Relaxed point defects in SnGe3Se8O24 (P21/c)

Each is one defect in a periodic cell, named by the atoms that it adds and removes. Nearby atoms may have rearranged, and its site needn't be the most stable one. Unless it was free, the lattice is the bulk crystal's, which may come from another functional.

As in place of one Se atom (AsGe12O96Se31Sn4, charge -1), relaxed in r2SCAN+rVV10:
144
Lattice="-0.004 7.8244 -7.8391 -0.004 -7.8244 -7.8391 -15.7697 0 -0.0081" pbc="T T T"
Ge -7.868 -0.003 -15.669
O -9.749 -0.197 -15.47
O -2.031 -0.297 -15.349
Se -10.438 -1.31 -14.359
Se -2.84 -1.36 -14.281
O -7.689 -0.194 -13.797
O -15.386 -0.134 -13.693
O -11.553 -0.209 -13.634
O -3.941 -0.213 -13.635
Se -6.618 -1.319 -13.053
Se -14.318 -1.25 -12.974
O -7.79 -2.051 -12.015
O -11.904 1.886 -11.98
O -5.963 -0.27 -11.872
O -13.565 -0.152 -11.886
O -4.261 1.856 -11.876
O -15.422 -1.909 -11.842
Ge -11.687 0.015 -11.759
Ge -4.091 0.04 -11.761
Ge -7.886 -3.91 -11.747
Sn -0.023 -3.905 -11.725
O -0.355 1.903 -11.694
O -11.515 -1.866 -11.561
O -3.869 -1.868 -11.584
O -2.183 0.101 -11.623
O -9.829 0.234 -11.606
O -9.762 -3.763 -11.505
O -8.004 2.043 -11.536
O -9.742 4.04 -11.514
O -2.027 -3.67 -11.372
O -2.003 4.162 -11.381
Se -1.458 1.233 -10.563
Se -9.144 1.34 -10.467
Se -10.45 -2.607 -10.433
Se -2.841 -2.532 -10.383
Se -10.403 5.205 -10.449
Se -2.799 5.279 -10.374
O -7.653 -3.693 -9.88
O -4.223 0.14 -9.857
O -11.847 0.233 -9.89
O -7.717 4.172 -9.891
O -0.354 0.151 -9.823
O -15.352 3.952 -9.808
O -15.369 -3.832 -9.742
O -11.617 -3.661 -9.725
O -3.993 -3.616 -9.705
O -8.088 0.21 -9.718
O -11.568 4.164 -9.711
O -3.938 4.182 -9.706
Se -5.306 1.297 -9.19
Se -12.962 1.363 -9.221
Se -14.335 -2.663 -9.052
Se -6.58 -2.583 -9.119
Se -14.329 5.123 -9.102
Se -6.594 5.219 -9.137
O -13.753 0.285 -8.164
O -11.948 -5.791 -8.083
O -4.198 -5.788 -8.142
O -7.731 -1.856 -8.06
O -11.869 2.046 -8.081
O -4.186 2.03 -8.105
O -5.931 -3.675 -7.96
O -15.47 -1.968 -7.975
O -6.02 0.225 -8.04
O -13.58 4.069 -7.965
O -5.947 4.067 -8.021
O -15.473 5.797 -8.025
O -7.691 5.947 -8.023
O -2.159 -4.114 -7.864
O -13.59 -3.714 -7.912
Ge -4.078 3.902 -7.852
O -9.863 -4.168 -7.753
Ge -11.717 -3.918 -7.85
Ge -4.053 -3.907 -7.816
Ge -7.879 0.016 -7.846
Sn -0.003 0.041 -7.824
Ge -11.706 3.923 -7.84
Sn -0.023 7.802 -7.84
O -0.276 -5.844 -7.663
O -3.818 -2.012 -7.653
O -9.844 3.737 -7.656
O -2.194 3.776 -7.729
O -8.047 -5.957 -7.644
O -11.532 -2.042 -7.619
O -9.756 -0.188 -7.637
O -8.081 1.889 -7.649
O -0.285 2.049 -7.649
O -11.554 5.797 -7.608
O -3.931 5.776 -7.579
O -2.002 -0.191 -7.446
Se -1.479 -5.129 -6.658
Se -9.189 -5.242 -6.572
Se -1.45 2.722 -6.591
Se -10.424 -1.314 -6.526
Se -2.801 -1.34 -6.456
Se -9.189 2.592 -6.544
O -11.827 -4.171 -5.982
O -4.078 -4.164 -6.004
O -7.674 -0.155 -5.975
O -4.2 3.638 -5.977
O -11.873 3.676 -5.971
O -0.468 -3.945 -5.939
O -0.425 3.894 -5.881
O -8.183 -4.091 -5.827
O -3.969 -0.254 -5.798
O -11.547 -0.222 -5.797
O -15.342 -0.057 -5.84
O -8.098 3.671 -5.781
Se -12.964 -5.283 -5.322
As -5.334 -5.239 -5.279
Se -12.989 2.547 -5.304
Se -5.357 2.59 -5.252
Se -6.649 -1.335 -5.235
Se -14.313 -1.234 -5.157
O -13.774 -4.175 -4.312
O -13.781 3.629 -4.253
O -6.037 -3.977 -4.205
O -7.85 -2.015 -4.213
O -11.902 1.869 -4.156
O -6.018 3.753 -4.168
O -15.452 -1.914 -4.073
O -5.966 -0.274 -4.055
O -4.293 1.853 -4.125
Ge -7.839 -3.905 -3.954
Sn -0.015 -3.92 -3.956
O -13.553 -0.198 -4.015
Ge -11.675 -0.004 -3.922
Ge -4.104 -0.028 -3.933
O -2.216 0.19 -3.851
O -9.819 0.244 -3.769
O -0.321 1.913 -3.764
O -11.477 -1.878 -3.73
O -3.845 -1.885 -3.718
O -8.004 2.043 -3.657
Se -1.477 1.225 -2.697
Se -9.148 1.314 -2.597
O -11.834 0.236 -2.056
O -4.222 0.189 -2.066
O -0.438 0.062 -1.998
O -8.09 0.172 -1.871
Se -12.995 1.332 -1.407
Se -5.327 1.308 -1.341
O -13.777 0.219 -0.379
O -6.002 0.191 -0.217

As in place of one Se atom (AsGe12O96Se31Sn4, charge +1), loosely relaxed in r2SCAN+rVV10:
144
Lattice="-0.004 7.8244 -7.8391 -0.004 -7.8244 -7.8391 -15.7697 0 -0.0081" pbc="T T T"
O -9.78 -0.195 -15.428
O -1.953 -0.275 -15.163
Se -2.866 -1.391 -14.251
O -15.072 0.225 -13.878
O -7.627 -0.105 -13.832
O -11.629 -0.264 -13.62
O -4.037 -0.277 -13.637
Se -6.641 -1.299 -13.078
Se -14.33 -1.026 -13.023
O -7.849 -2.024 -12.087
O -15.766 -1.285 -11.963
O -11.873 1.895 -12.01
O -4.313 1.874 -11.987
O -2.207 0.296 -11.93
Ge -7.891 -3.892 -11.762
O -5.977 -0.274 -11.849
O -13.522 -0.169 -11.812
Ge -11.614 0.034 -11.751
Ge -4.122 0.017 -11.771
Ge -7.889 3.9 -11.758
Sn -0.062 -3.967 -11.667
O -9.777 0.29 -11.671
Sn -0.01 3.768 -11.745
O -9.761 -3.774 -11.53
O -11.471 -1.844 -11.534
O -3.848 -1.848 -11.52
O -9.751 4.006 -11.502
O -2.038 -3.635 -11.433
O -15.63 1.677 -11.446
O -7.913 2.038 -11.405
O -2.01 3.969 -11.442
As -0.715 0.264 -11.19
Se -10.406 -2.615 -10.428
Se -9.132 1.32 -10.431
Se -2.712 5.149 -10.399
Se -10.392 5.191 -10.422
Se -2.834 -2.558 -10.341
O -7.712 -3.6 -9.89
O -11.793 0.283 -9.893
O -4.131 0.257 -9.915
O -7.685 4.204 -9.893
O -15.526 -3.466 -9.765
O -15.457 4.015 -9.755
O -11.563 -3.678 -9.717
O -3.95 -3.692 -9.718
O -8.171 0.109 -9.687
O -3.917 4.13 -9.713
O -11.575 4.15 -9.708
O -0.679 -0.294 -9.626
Se -12.935 1.421 -9.266
Se -5.281 1.332 -9.189
Se -6.603 -2.555 -9.11
Se -14.336 5.121 -9.093
Se -6.58 5.26 -9.123
Se -14.303 -2.548 -8.966
O -13.845 0.31 -8.351
O -4.225 -5.788 -8.065
O -6.003 0.193 -8.126
O -11.92 -5.784 -8.04
O -13.597 -3.798 -8.038
O -5.952 -3.722 -8.015
O -7.698 -1.86 -7.974
O -11.908 2.034 -8.029
O -4.214 2.036 -8.036
O -13.596 4.034 -7.989
O -5.934 4.109 -8.009
O -7.705 5.962 -8.017
O -0.448 -5.851 -7.933
O -15.39 5.833 -7.928
Ge -11.705 -3.905 -7.844
Ge -4.092 -3.906 -7.835
Ge -7.872 0.01 -7.816
Ge -11.716 3.912 -7.835
Ge -4.072 3.912 -7.843
O -8.105 -5.956 -7.721
O -9.844 -4.084 -7.652
O -2.199 -4.017 -7.689
O -15.318 -1.956 -7.727
Sn -0.016 0.038 -7.71
O -8.079 1.878 -7.669
O -2.177 3.803 -7.682
O -11.561 -2.023 -7.641
O -3.87 -2.029 -7.649
O -0.32 2.036 -7.641
O -9.859 3.732 -7.638
O -11.577 5.789 -7.621
O -3.871 5.797 -7.648
O -9.751 -0.172 -7.528
O -2.003 -0.228 -7.303
Se -1.496 -5.24 -6.71
Se -9.196 -5.269 -6.574
Se -1.459 2.726 -6.567
Se -10.491 -1.312 -6.487
Se -9.187 2.574 -6.544
Se -10.466 6.494 -6.515
Se -2.852 -1.396 -6.406
O -11.878 -4.097 -5.972
O -4.213 -4.141 -5.972
O -11.916 3.714 -5.952
O -4.198 3.674 -5.965
O -0.318 -4.302 -5.902
O -7.556 -0.1 -5.949
O -8.072 -4.25 -5.786
O -4.045 -0.317 -5.779
O -11.665 -0.238 -5.791
O -15.207 0.02 -5.77
O -8.085 3.645 -5.792
O -0.375 3.874 -5.831
Se -12.969 -5.239 -5.296
Se -5.376 -5.201 -5.26
Se -5.387 2.635 -5.258
Se -13.111 2.679 -5.293
Se -6.618 -1.348 -5.223
Se -14.313 -1.293 -5.102
O -7.866 -2.064 -4.275
O -13.751 -4.157 -4.222
O -6.02 -4.032 -4.167
O -15.571 -2.016 -4.188
O -12.121 1.895 -4.153
O -6.025 3.818 -4.174
O -13.833 3.866 -4.217
O -4.375 1.844 -4.127
O -2.234 0.307 -3.99
O -5.944 -0.396 -3.944
Ge -11.72 0.01 -3.927
Ge -4.101 -0.041 -3.927
O -9.873 0.408 -3.913
O -13.577 -0.365 -3.847
O -11.408 -1.858 -3.716
O -3.724 -1.908 -3.707
O -0.222 1.88 -3.589
O -7.936 2.066 -3.594
Se -1.533 1.185 -2.704
Se -9.179 1.349 -2.634
O -4.138 0.231 -2.06
O -11.747 0.325 -2.078
O -0.636 -0.116 -2.048
O -8.225 0.109 -1.91
Se -12.927 1.416 -1.452
Se -5.299 1.321 -1.366
O -13.793 0.253 -0.566
O -6.031 0.191 -0.309
Sn -0.009 -0.009 -0.129
Ge -7.902 0.002 -0.036

As in place of one Se atom (AsGe12O96Se31Sn4, atomic moments summing to 0.8 μB), loosely relaxed in r2SCAN+rVV10:
144
Lattice="-0.004 7.8244 -7.8391 -0.004 -7.8244 -7.8391 -15.7697 0 -0.0081" pbc="T T T"
O -2.029 -0.274 -15.358
O -9.768 -0.165 -15.447
Se -2.821 -1.349 -14.296
O -7.687 -0.214 -13.807
O -11.63 -0.273 -13.664
O -15.422 -0.093 -13.688
O -3.936 -0.219 -13.625
Se -6.606 -1.319 -13.062
Se -14.347 -1.223 -12.991
O -7.738 -2.037 -11.986
O -11.87 1.859 -12.026
O -4.256 1.883 -11.954
O -15.454 -1.911 -11.884
O -5.956 -0.203 -11.919
O -13.607 -0.132 -11.883
Ge -7.901 -3.908 -11.757
Ge -11.731 -0.017 -11.787
Ge -4.089 0.004 -11.753
O -9.869 0.123 -11.678
O -9.771 -3.713 -11.562
O -2.213 0.153 -11.638
O -0.35 1.913 -11.644
O -8.015 2.074 -11.604
O -9.753 4.1 -11.556
O -11.61 -1.896 -11.54
O -3.907 -1.871 -11.53
O -2.021 -3.633 -11.448
O -2.017 4.189 -11.433
As -9.085 1.196 -10.587
Se -10.478 -2.601 -10.456
Se -1.457 1.232 -10.532
Se -2.809 -2.551 -10.392
Se -2.809 5.278 -10.387
O -7.712 -3.684 -9.881
O -11.834 0.247 -9.913
O -4.223 0.226 -9.877
O -7.681 4.114 -9.9
O -15.396 -3.834 -9.77
O -0.385 0.092 -9.845
O -15.396 3.992 -9.774
O -11.574 -3.708 -9.72
O -3.923 -3.678 -9.719
O -8.057 0.164 -9.682
O -11.56 4.125 -9.733
O -3.932 4.162 -9.709
Se -12.963 1.36 -9.237
Se -14.329 -2.693 -9.077
Se -6.604 -2.606 -9.129
Se -5.336 1.317 -9.143
Se -14.328 5.132 -9.078
Se -6.612 5.231 -9.148
O -13.76 0.275 -8.19
O -11.896 -5.797 -8.072
O -4.222 -5.795 -8.068
O -11.875 2.029 -8.085
O -4.223 2.05 -8.057
O -7.749 5.955 -8.077
O -13.585 -3.766 -7.958
O -5.936 -3.743 -8.017
O -15.444 -2 -7.98
O -7.697 -1.885 -8.015
O -6.005 0.196 -8.022
O -13.575 4.051 -7.972
O -5.951 4.121 -8.005
O -15.443 5.815 -7.973
Ge -4.067 -3.917 -7.852
Ge -11.695 3.901 -7.856
Ge -7.893 -7.82 -7.84
Ge -11.706 -3.924 -7.846
Ge -7.877 -0.008 -7.82
Sn -0.006 0.002 -7.848
Ge -4.085 3.928 -7.839
Sn -0.01 7.817 -7.842
O -0.328 -5.826 -7.716
O -9.839 -4.126 -7.699
O -2.19 -4.06 -7.736
O -0.354 2.003 -7.726
O -9.829 3.701 -7.686
O -2.205 3.786 -7.714
O -11.523 5.779 -7.674
O -8.031 -5.947 -7.605
O -11.543 -2.045 -7.637
O -3.907 -2.044 -7.608
O -9.748 -0.201 -7.633
O -8.042 1.866 -7.615
O -3.914 5.799 -7.596
O -2.019 -0.285 -7.529
Se -1.445 -5.136 -6.619
Se -1.457 2.694 -6.615
Se -9.164 -5.21 -6.54
Se -2.809 -1.363 -6.47
Se -10.44 -1.325 -6.531
Se -9.171 2.592 -6.542
Se -10.458 6.504 -6.537
O -4.186 -4.158 -5.975
O -11.852 -4.146 -5.977
O -11.853 3.684 -5.986
O -4.227 3.694 -5.964
O -0.379 -3.994 -5.924
O -7.697 -0.198 -5.948
O -15.393 -0.083 -5.858
O -0.375 3.821 -5.921
O -8.097 -4.071 -5.819
O -11.557 -0.233 -5.804
O -3.923 -0.235 -5.798
O -8.089 3.7 -5.794
Se -12.969 -5.277 -5.313
Se -12.968 2.557 -5.312
Se -5.329 -5.216 -5.242
Se -6.604 -1.301 -5.215
Se -14.322 -1.223 -5.167
Se -5.341 2.6 -5.235
O -13.761 3.635 -4.255
O -13.756 -4.204 -4.247
O -6.006 -4.054 -4.17
O -11.874 1.877 -4.172
O -7.727 -2.018 -4.128
O -15.431 -1.912 -4.061
O -5.938 -0.187 -4.082
O -13.576 -0.142 -4.056
O -4.229 1.878 -4.141
O -6.026 3.723 -4.124
Ge -7.878 -3.888 -3.94
Sn -0.001 -3.912 -3.924
Ge -11.699 0.004 -3.929
Ge -4.071 -0.001 -3.929
Sn -0.003 3.909 -3.92
O -2.195 0.148 -3.813
O -9.834 0.203 -3.757
O -0.331 1.907 -3.792
O -11.543 -1.874 -3.711
O -3.893 -1.874 -3.699
O -8.058 2.047 -3.69
Se -1.449 1.22 -2.695
Se -10.439 -2.6 -2.611
Se -9.187 1.32 -2.615
O -11.855 0.238 -2.061
O -4.208 0.221 -2.053
O -0.387 0.074 -2.001
O -8.097 0.22 -1.871
Se -12.978 1.355 -1.385
Se -5.328 1.311 -1.327
O -13.766 0.262 -0.339
O -6.019 0.183 -0.224
